Relaxed structures: ScFe12

One point defect at a time was put into ScFe12: Fe vacancy (site 1 of 3); Fe vacancy (site 2 of 3). The perfect cell has 26 atoms. Its lattice was held, and the atoms relaxed.

ScFe12 (Immm), spin-polarized, relaxed in r2SCAN:
{"group": "Immm", "cell": {"a": 4.754, "b": 8.366, "c": 8.366}, "sites": [["Fe", "4g", 0, 0.3573, 0], ["Fe", "4h", 0, 0.2852, 0.5], ["Fe", "4i", 0, 0, 0.3573], ["Fe", "4j", 0, 0.5, 0.285], ["Fe", "8k", 0.25, 0.25, 0.25], ["Sc", "2a", 0, 0, 0]]}

ScFe12 (started in Immm), spin-polarized, relaxed in PBEsol (doubtful: it relaxed to a cell whose proportions differ from the given one's by over 8%):
{"group": "I4/mmm", "cell": {"a": 8.084, "c": 4.6}, "sites": [["Fe", "8f", 0.25, 0.25, 0.25], ["Fe", "8i", 0, 0.3578, 0], ["Fe", "8j", 0, 0.2197, 0.5], ["Sc", "2a", 0, 0, 0]]}

A neutral Fe vacancy (site 1 of 3) in ScFe12 (Immm), 26-atom cell, spin-polarized, relaxed in r2SCAN:
25
Lattice="-4.1828 4.1828 -2.3769 -4.1828 -4.1828 -2.3769 -4.1828 4.1828 7.1306" pbc="T T T"
Fe -6.537 0.071 -2.487
Fe -8.344 1.853 -2.461
Fe -4.163 1.191 -2.357
Fe -6.244 2.152 -1.305
Fe -6.289 -2.039 -1.191
Fe -2.091 2.091 -1.188
Sc 0 0 0
Fe -5.392 0.055 -0.04
Fe -3.004 0.058 0.038
Fe -4.186 2.429 -0.01
Fe -8.342 2.976 -0.039
Fe -5.985 4.207 -0.006
Fe -6.274 2.091 1.188
Fe -9.545 4.125 2.338
Fe -6.564 -0.025 2.383
Fe -4.207 1.206 2.416
Fe -8.363 1.754 2.387
Fe -7.156 4.128 2.417
Sc -4.183 4.183 2.377
Fe -2.091 2.091 3.565
Fe -6.26 6.222 3.567
Fe -6.305 2.031 3.682
Fe -8.385 2.992 4.733
Fe -4.205 2.33 4.838
Fe -6.012 4.112 4.864

A neutral Fe vacancy (site 1 of 3) in ScFe12 (Immm), 26-atom cell, spin-polarized, relaxed in PBEsol (doubtful: it relaxed to a cell whose proportions differ from the given one's by over 8%):
25
Lattice="-4.042 4.042 -2.2998 -4.042 -4.042 -2.2998 -4.042 4.042 6.8993" pbc="T T T"
Fe -6.286 0.074 -2.364
Fe -8.005 1.815 -2.37
Fe -4.075 1.152 -2.289
Fe -6.052 -2.011 -1.16
Fe -6.046 2.046 -1.23
Fe -2.021 2.021 -1.15
Fe -5.203 0.026 -0.021
Fe -2.898 -0.016 0.009
Sc 0 0 0
Fe -4.04 2.292 -0.005
Fe -8.067 2.887 -0.02
Fe -5.797 4.045 -0.004
Fe -6.063 2.021 1.15
Fe -6.329 -0.003 2.304
Fe -4.059 1.155 2.32
Fe -8.086 1.75 2.304
Fe -6.924 4.016 2.32
Sc -4.042 4.042 2.3
Fe -9.228 4.058 2.291
Fe -2.021 2.021 3.45
Fe -6.08 1.996 3.53
Fe -6.075 6.053 3.46
Fe -8.052 2.89 4.589
Fe -4.121 2.227 4.67
Fe -5.841 3.968 4.664

A neutral Fe vacancy (site 2 of 3) in ScFe12 (Immm), 26-atom cell, spin-polarized, relaxed in r2SCAN:
25
Lattice="-4.1828 4.1828 -2.3769 -4.1828 -4.1828 -2.3769 -4.1828 4.1828 7.1306" pbc="T T T"
Fe -6.418 0 -2.364
Fe -8.346 1.718 -2.389
Fe -4.139 -1.229 -2.275
Fe -4.139 1.229 -2.275
Fe -6.262 -2.091 -1.189
Fe -6.262 2.091 -1.189
Fe -8.35 2.954 -0.112
Fe -5.369 0 0.006
Fe -2.992 0 -0.005
Sc -0.082 0 0.021
Fe -4.163 2.464 -0.012
Fe -6.096 4.183 0.01
Fe -10.421 2.062 1.179
Fe -6.301 2.119 1.195
Fe -6.301 6.247 1.195
Fe -4.168 1.229 2.264
Fe -6.398 0 2.372
Fe -8.327 1.605 2.398
Fe -7.58 4.183 2.38
Sc -4.208 4.183 2.358
Fe -10.384 2.093 3.567
Fe -6.238 2.12 3.556
Fe -10.384 6.273 3.567
Fe -6.101 4.183 4.737
Fe -4.144 2.577 4.775

A neutral Fe vacancy (site 2 of 3) in ScFe12 (Immm), 26-atom cell, spin-polarized, relaxed in PBEsol (doubtful: it relaxed to a cell whose proportions differ from the given one's by over 8%):
25
Lattice="-4.042 4.042 -2.2998 -4.042 -4.042 -2.2998 -4.042 4.042 6.8993" pbc="T T T"
Sc -8.057 0 -4.563
Fe -4 -1.198 -2.258
Fe -6.167 0 -2.315
Fe -4 1.198 -2.258
Fe -8.063 1.698 -2.303
Fe -6.044 -2.026 -1.153
Fe -6.044 2.026 -1.153
Fe -5.179 0 0.005
Fe -2.885 0 -0.008
Fe -4.021 2.344 -0.003
Fe -8.087 2.844 -0.043
Fe -5.911 4.042 0.018
Fe -10.073 2.026 1.154
Fe -6.091 2.054 1.159
Fe -6.091 6.03 1.159
Fe -6.177 0 2.314
Fe -4.045 1.198 2.257
Fe -8.064 1.53 2.306
Fe -7.389 4.042 2.304
Sc -4.077 4.042 2.266
Fe -10.033 2.067 3.434
Fe -10.033 6.017 3.434
Fe -6.031 2.016 3.454
Fe -4.022 2.512 4.605
Fe -5.906 4.042 4.584
